Relaxed surfaces of Zn2MgTeSe2 (Cmc21)

Miller indices refer to the conventional cell with roughly a = 12.5 Å, b = 7.2 Å, c = 6.8 Å. A slab's termination, or an adsorbate's site, needn't be the most stable one. Unless it was free, the lattice is the bulk crystal's, which may come from another functional.

A (100) slab (4 Mg, 8 Se, 4 Te and 8 Zn atoms), relaxed in r2SCAN+rVV10:
24
Lattice="6.7592 0 0 0 7.1944 0 0 0 25.0896" pbc="T T F"
Se 0.909 1.264 7.048
Se 4.289 5.93 7.048
Zn 3.109 0.682 7.67
Zn 6.489 6.512 7.67
Mg 0.312 2.244 9.323
Mg 3.692 4.951 9.323
Te 4.276 2.233 9.41
Te 0.896 4.962 9.41
Se 0.979 1.168 11.588
Se 4.359 6.026 11.588
Zn 3.443 1.113 11.656
Zn 0.064 6.082 11.656
Zn 0.064 2.484 13.433
Zn 3.443 4.71 13.433
Se 4.359 2.429 13.502
Se 0.979 4.766 13.502
Te 0.896 1.365 15.679
Te 4.276 5.83 15.679
Mg 3.692 1.354 15.767
Mg 0.312 5.841 15.767
Zn 6.489 2.915 17.419
Zn 3.109 4.279 17.419
Se 4.289 2.333 18.042
Se 0.909 4.862 18.042

A (110) slab (4 Mg, 8 Se, 4 Te and 8 Zn atoms), relaxed in r2SCAN+rVV10 with the first 8 atoms held:
24
Lattice="6.7592 0 0 0 7.26 0 0 0 25.0123" pbc="T T F"
Se 4.295 1.368 11.433
Zn 6.754 1.381 11.461
Te 0.831 6.146 11.586
Mg 3.609 6.155 11.603
Se 0.915 2.509 13.434
Zn 3.374 2.492 13.409
Se 4.295 4.751 13.645
Zn 6.754 4.768 13.67
Se 0.855 6.138 7.085
Se 4.256 1.286 7.284
Zn 3.082 6.549 7.741
Zn 6.498 0.799 7.899
Mg 0.248 4.818 9.173
Zn 3.394 2.275 9.32
Te 4.216 4.792 9.263
Se 0.91 2.329 9.375
Te 4.214 1.115 15.48
Mg 0.26 1.14 15.572
Se 0.931 5.884 15.648
Zn 3.422 5.851 15.673
Zn 6.494 4.475 17.209
Mg 3.251 2.84 17.391
Se 4.277 5.073 17.794
Te 0.699 2.278 18.079

A (010) slab (6 Mg, 12 Se, 6 Te and 12 Zn atoms), relaxed in r2SCAN+rVV10:
36
Lattice="6.7592 0 0 0 12.6123 0 0 0 22.8689" pbc="T T F"
Se 0.876 2.228 7.024
Se 0.876 10.384 7.024
Te 0.715 6.306 7.069
Zn 3.054 2.218 7.813
Zn 3.054 10.394 7.813
Mg 3.26 6.306 7.935
Mg 0.349 0 8.143
Te 4.304 0 8.276
Zn 0.156 4.109 8.381
Zn 0.156 8.504 8.381
Se 4.368 4.09 8.535
Se 4.368 8.522 8.535
Se 0.998 4.093 10.734
Se 0.998 8.519 10.734
Zn 3.466 4.078 10.844
Zn 3.466 8.534 10.844
Te 0.919 0 10.899
Mg 3.704 0 11.027
Mg 0.324 6.306 11.842
Zn 0.086 2.228 12.025
Te 4.299 6.306 11.97
Zn 0.086 10.385 12.025
Se 4.377 2.213 12.135
Se 4.377 10.399 12.135
Se 0.989 2.216 14.334
Se 0.989 10.397 14.334
Zn 3.536 2.197 14.488
Zn 3.536 10.415 14.488
Te 0.925 6.306 14.593
Mg 3.729 6.306 14.726
Mg 6.64 0 14.934
Zn 6.434 4.088 15.056
Zn 6.434 8.524 15.056
Te 4.094 0 15.8
Se 4.255 4.078 15.845
Se 4.255 8.534 15.845

A (310) slab (6 Mg, 12 Se, 6 Te and 12 Zn atoms), relaxed in r2SCAN+rVV10:
36
Lattice="6.7592 0 0 0 12.499 0 0 0 22.9658" pbc="T T F"
Te 4.06 8.239 6.855
Se 4.251 0.136 6.998
Se 4.291 4.168 7.215
Mg 6.592 8.174 7.684
Zn 6.422 0.217 7.812
Zn 6.489 4.147 8
Zn 3.545 2.097 8.23
Se 0.997 2.131 8.374
Zn 3.549 6.173 8.375
Mg 3.719 10.545 8.381
Se 1.001 6.117 8.574
Te 0.9 10.557 8.558
Se 4.379 6.376 10.722
Te 4.314 1.938 10.773
Mg 0.349 1.909 10.884
Zn 0.086 6.372 10.869
Se 4.359 10.38 10.928
Zn 0.064 10.391 11.081
Zn 3.443 8.32 11.884
Se 0.979 8.33 12.038
Mg 3.728 4.302 12.082
Zn 3.466 12.338 12.096
Te 0.934 4.273 12.193
Se 1 12.334 12.244
Se 4.381 0.094 14.392
Te 4.279 8.154 14.408
Zn 0.169 0.039 14.591
Se 4.377 4.081 14.592
Mg 0.339 8.166 14.585
Zn 0.165 4.115 14.736
Zn 3.109 2.065 14.966
Zn 3.042 5.995 15.154
Mg 3.213 10.536 15.281
Se 0.912 2.044 15.751
Se 0.871 6.076 15.967
Te 0.681 10.472 16.111
